Relaxed structures from a DFT study of CF4 adsorbed on bare Ir(111)

They can include metastable forms and reference structures, such as a clean host or a free molecule. Learned potentials proposed many of the starting structures, and made any amorphous part.

A slab (CF4Ir64), relaxed in r2SCAN+rVV10 with the first 32 atoms held:
69
Lattice="10.8437 0 0 -5.4218 9.3909 0 0 0 24" pbc="T T F"
Ir 0 1.565 5
Ir 2.711 1.565 5
Ir 5.422 1.565 5
Ir 8.133 1.565 5
Ir -1.355 3.913 5
Ir 1.355 3.913 5
Ir 4.066 3.913 5
Ir 6.777 3.913 5
Ir -2.711 6.261 5
Ir 0 6.261 5
Ir 2.711 6.261 5
Ir 5.422 6.261 5
Ir -4.066 8.608 5
Ir -1.355 8.608 5
Ir 1.355 8.608 5
Ir 4.066 8.608 5
Ir 1.355 0.783 7.213
Ir 4.066 0.783 7.213
Ir 6.777 0.783 7.213
Ir 9.488 0.783 7.213
Ir 0 3.13 7.213
Ir 2.711 3.13 7.213
Ir 5.422 3.13 7.213
Ir 8.133 3.13 7.213
Ir -1.355 5.478 7.213
Ir 1.355 5.478 7.213
Ir 4.066 5.478 7.213
Ir 6.777 5.478 7.213
Ir -2.711 7.826 7.213
Ir 0 7.826 7.213
Ir 2.711 7.826 7.213
Ir 5.422 7.826 7.213
Ir -1.35 2.344 9.393
Ir 1.361 2.344 9.393
Ir 4.072 2.345 9.393
Ir 6.783 2.345 9.393
Ir -2.705 4.692 9.393
Ir 0.005 4.691 9.392
Ir 2.716 4.692 9.393
Ir 5.427 4.692 9.393
Ir -4.061 7.04 9.393
Ir -1.35 7.04 9.393
Ir 1.361 7.04 9.393
Ir 4.072 7.04 9.393
Ir -5.416 9.388 9.393
Ir -2.706 9.388 9.392
Ir 0.006 9.388 9.393
Ir 2.717 9.388 9.392
Ir 0.005 1.562 11.565
Ir 2.716 1.562 11.565
Ir 5.427 1.563 11.565
Ir 8.138 1.562 11.565
Ir -1.35 3.91 11.565
Ir 1.361 3.91 11.565
Ir 4.071 3.91 11.565
Ir 6.783 3.91 11.565
Ir -2.706 6.257 11.564
Ir 0.005 6.256 11.563
Ir 2.717 6.257 11.564
Ir 5.427 6.258 11.565
Ir -4.061 8.605 11.564
Ir -1.351 8.606 11.563
Ir 1.362 8.606 11.563
Ir 4.072 8.605 11.565
F 0.021 6.567 14.852
F -1.063 8.441 14.856
F 1.102 8.442 14.851
C 0.021 7.816 15.294
F 0.024 7.815 16.616

A slab (CF4Ir64), relaxed in r2SCAN+rVV10 with the first 32 atoms held:
69
Lattice="10.8437 0 0 -5.4218 9.3909 0 0 0 24" pbc="T T F"
Ir 0 1.565 5
Ir 2.711 1.565 5
Ir 5.422 1.565 5
Ir 8.133 1.565 5
Ir -1.355 3.913 5
Ir 1.355 3.913 5
Ir 4.066 3.913 5
Ir 6.777 3.913 5
Ir -2.711 6.261 5
Ir 0 6.261 5
Ir 2.711 6.261 5
Ir 5.422 6.261 5
Ir -4.066 8.608 5
Ir -1.355 8.608 5
Ir 1.355 8.608 5
Ir 4.066 8.608 5
Ir 1.355 0.783 7.213
Ir 4.066 0.783 7.213
Ir 6.777 0.783 7.213
Ir 9.488 0.783 7.213
Ir 0 3.13 7.213
Ir 2.711 3.13 7.213
Ir 5.422 3.13 7.213
Ir 8.133 3.13 7.213
Ir -1.355 5.478 7.213
Ir 1.355 5.478 7.213
Ir 4.066 5.478 7.213
Ir 6.777 5.478 7.213
Ir -2.711 7.826 7.213
Ir 0 7.826 7.213
Ir 2.711 7.826 7.213
Ir 5.422 7.826 7.213
Ir -1.35 2.345 9.393
Ir 1.361 2.345 9.393
Ir 4.072 2.345 9.393
Ir 6.783 2.345 9.393
Ir -2.705 4.692 9.393
Ir 0.005 4.692 9.393
Ir 2.716 4.692 9.393
Ir 5.427 4.692 9.393
Ir -4.061 7.04 9.393
Ir -1.35 7.04 9.393
Ir 1.361 7.04 9.393
Ir 4.072 7.04 9.393
Ir -5.416 9.388 9.393
Ir -2.706 9.388 9.392
Ir 0.006 9.388 9.393
Ir 2.717 9.388 9.392
Ir 0.005 1.562 11.565
Ir 2.716 1.562 11.565
Ir 5.427 1.563 11.565
Ir 8.138 1.562 11.565
Ir -1.35 3.91 11.565
Ir 1.361 3.91 11.565
Ir 4.071 3.91 11.565
Ir 6.783 3.91 11.565
Ir -2.706 6.257 11.564
Ir 0.005 6.256 11.563
Ir 2.717 6.257 11.564
Ir 5.427 6.258 11.565
Ir -4.061 8.605 11.564
Ir -1.351 8.606 11.563
Ir 1.362 8.606 11.563
Ir 4.072 8.605 11.565
F 1.103 8.463 14.848
F 0.016 6.591 14.857
F -1.062 8.469 14.854
C 0.02 7.842 15.295
F 0.023 7.847 16.616

A slab (CF4Ir64), relaxed in rev-vdW-DF2 with the first 32 atoms held:
69
Lattice="10.9141 0 0 -5.4571 9.4519 0 0 0 24.156" pbc="T T F"
Ir 0 1.575 5.033
Ir 2.729 1.575 5.033
Ir 5.457 1.575 5.033
Ir 8.186 1.575 5.033
Ir -1.364 3.938 5.033
Ir 1.364 3.938 5.033
Ir 4.092 3.938 5.033
Ir 6.821 3.938 5.033
Ir -2.729 6.302 5.033
Ir 0 6.302 5.033
Ir 2.729 6.302 5.033
Ir 5.457 6.302 5.033
Ir -4.092 8.664 5.033
Ir -1.364 8.664 5.033
Ir 1.364 8.664 5.033
Ir 4.092 8.664 5.033
Ir 1.364 0.788 7.26
Ir 4.092 0.788 7.26
Ir 6.821 0.788 7.26
Ir 9.55 0.788 7.26
Ir 0 3.15 7.26
Ir 2.729 3.15 7.26
Ir 5.457 3.15 7.26
Ir 8.186 3.15 7.26
Ir -1.364 5.514 7.26
Ir 1.364 5.514 7.26
Ir 4.092 5.514 7.26
Ir 6.821 5.514 7.26
Ir -2.729 7.877 7.26
Ir 0 7.877 7.26
Ir 2.729 7.877 7.26
Ir 5.457 7.877 7.26
Ir -1.359 2.36 9.454
Ir 1.369 2.36 9.454
Ir 4.098 2.36 9.454
Ir 6.826 2.36 9.454
Ir -2.724 4.723 9.454
Ir 0.005 4.723 9.453
Ir 2.733 4.723 9.454
Ir 5.462 4.723 9.454
Ir -4.088 7.086 9.454
Ir -1.359 7.086 9.453
Ir 1.369 7.086 9.453
Ir 4.098 7.086 9.454
Ir -5.452 9.449 9.454
Ir -2.724 9.449 9.453
Ir 0.005 9.449 9.453
Ir 2.734 9.45 9.453
Ir 0.004 1.573 11.64
Ir 2.733 1.573 11.64
Ir 5.461 1.573 11.64
Ir 8.189 1.573 11.64
Ir -1.36 3.936 11.64
Ir 1.368 3.936 11.64
Ir 4.097 3.936 11.64
Ir 6.825 3.936 11.64
Ir -2.725 6.299 11.64
Ir 0.004 6.298 11.638
Ir 2.733 6.299 11.64
Ir 5.461 6.299 11.64
Ir -4.089 8.662 11.64
Ir -1.361 8.662 11.638
Ir 1.369 8.662 11.639
Ir 4.097 8.662 11.64
F -0.015 6.611 15.162
F -1.106 8.502 15.155
F 1.077 8.501 15.169
C -0.018 7.871 15.607
F -0.027 7.871 16.941

A slab (CF4Ir64), relaxed in vdW-DF2 with the first 32 atoms held:
69
Lattice="11.2731 0 0 -5.6365 9.7628 0 0 0 24.9504" pbc="T T F"
Ir 0 1.627 5.198
Ir 2.818 1.627 5.198
Ir 5.637 1.627 5.198
Ir 8.455 1.627 5.198
Ir -1.409 4.068 5.198
Ir 1.409 4.068 5.198
Ir 4.227 4.068 5.198
Ir 7.045 4.068 5.198
Ir -2.818 6.509 5.198
Ir 0 6.509 5.198
Ir 2.818 6.509 5.198
Ir 5.637 6.509 5.198
Ir -4.227 8.949 5.198
Ir -1.409 8.949 5.198
Ir 1.409 8.949 5.198
Ir 4.227 8.949 5.198
Ir 1.409 0.814 7.499
Ir 4.227 0.814 7.499
Ir 7.045 0.814 7.499
Ir 9.864 0.814 7.499
Ir 0 3.254 7.499
Ir 2.818 3.254 7.499
Ir 5.637 3.254 7.499
Ir 8.455 3.254 7.499
Ir -1.409 5.695 7.499
Ir 1.409 5.695 7.499
Ir 4.227 5.695 7.499
Ir 7.045 5.695 7.499
Ir -2.818 8.136 7.499
Ir 0 8.136 7.499
Ir 2.818 8.136 7.499
Ir 5.637 8.136 7.499
Ir 0.001 -0.001 9.76
Ir 2.819 0 9.759
Ir 5.638 -0.001 9.76
Ir 8.457 0 9.759
Ir -1.408 2.44 9.76
Ir 1.41 2.44 9.76
Ir 4.229 2.44 9.76
Ir 7.047 2.44 9.76
Ir -2.817 4.88 9.76
Ir 0.001 4.88 9.759
Ir 2.82 4.88 9.76
Ir 5.638 4.881 9.76
Ir -4.226 7.321 9.76
Ir -1.408 7.321 9.76
Ir 1.41 7.321 9.76
Ir 4.229 7.321 9.76
Ir 0.002 1.626 12.023
Ir 2.821 1.626 12.022
Ir 5.638 1.626 12.022
Ir 8.457 1.626 12.023
Ir -1.407 4.067 12.022
Ir 1.411 4.067 12.022
Ir 4.229 4.066 12.022
Ir 7.048 4.067 12.022
Ir -2.817 6.507 12.022
Ir 0.002 6.506 12.02
Ir 2.82 6.507 12.022
Ir 5.639 6.508 12.022
Ir -4.225 8.948 12.022
Ir -1.408 8.949 12.02
Ir 1.412 8.948 12.02
Ir 4.229 8.948 12.022
F -0.064 6.827 15.567
F 1.072 8.72 15.583
F -1.136 8.757 15.567
C -0.046 8.1 16.023
F -0.056 8.095 17.372
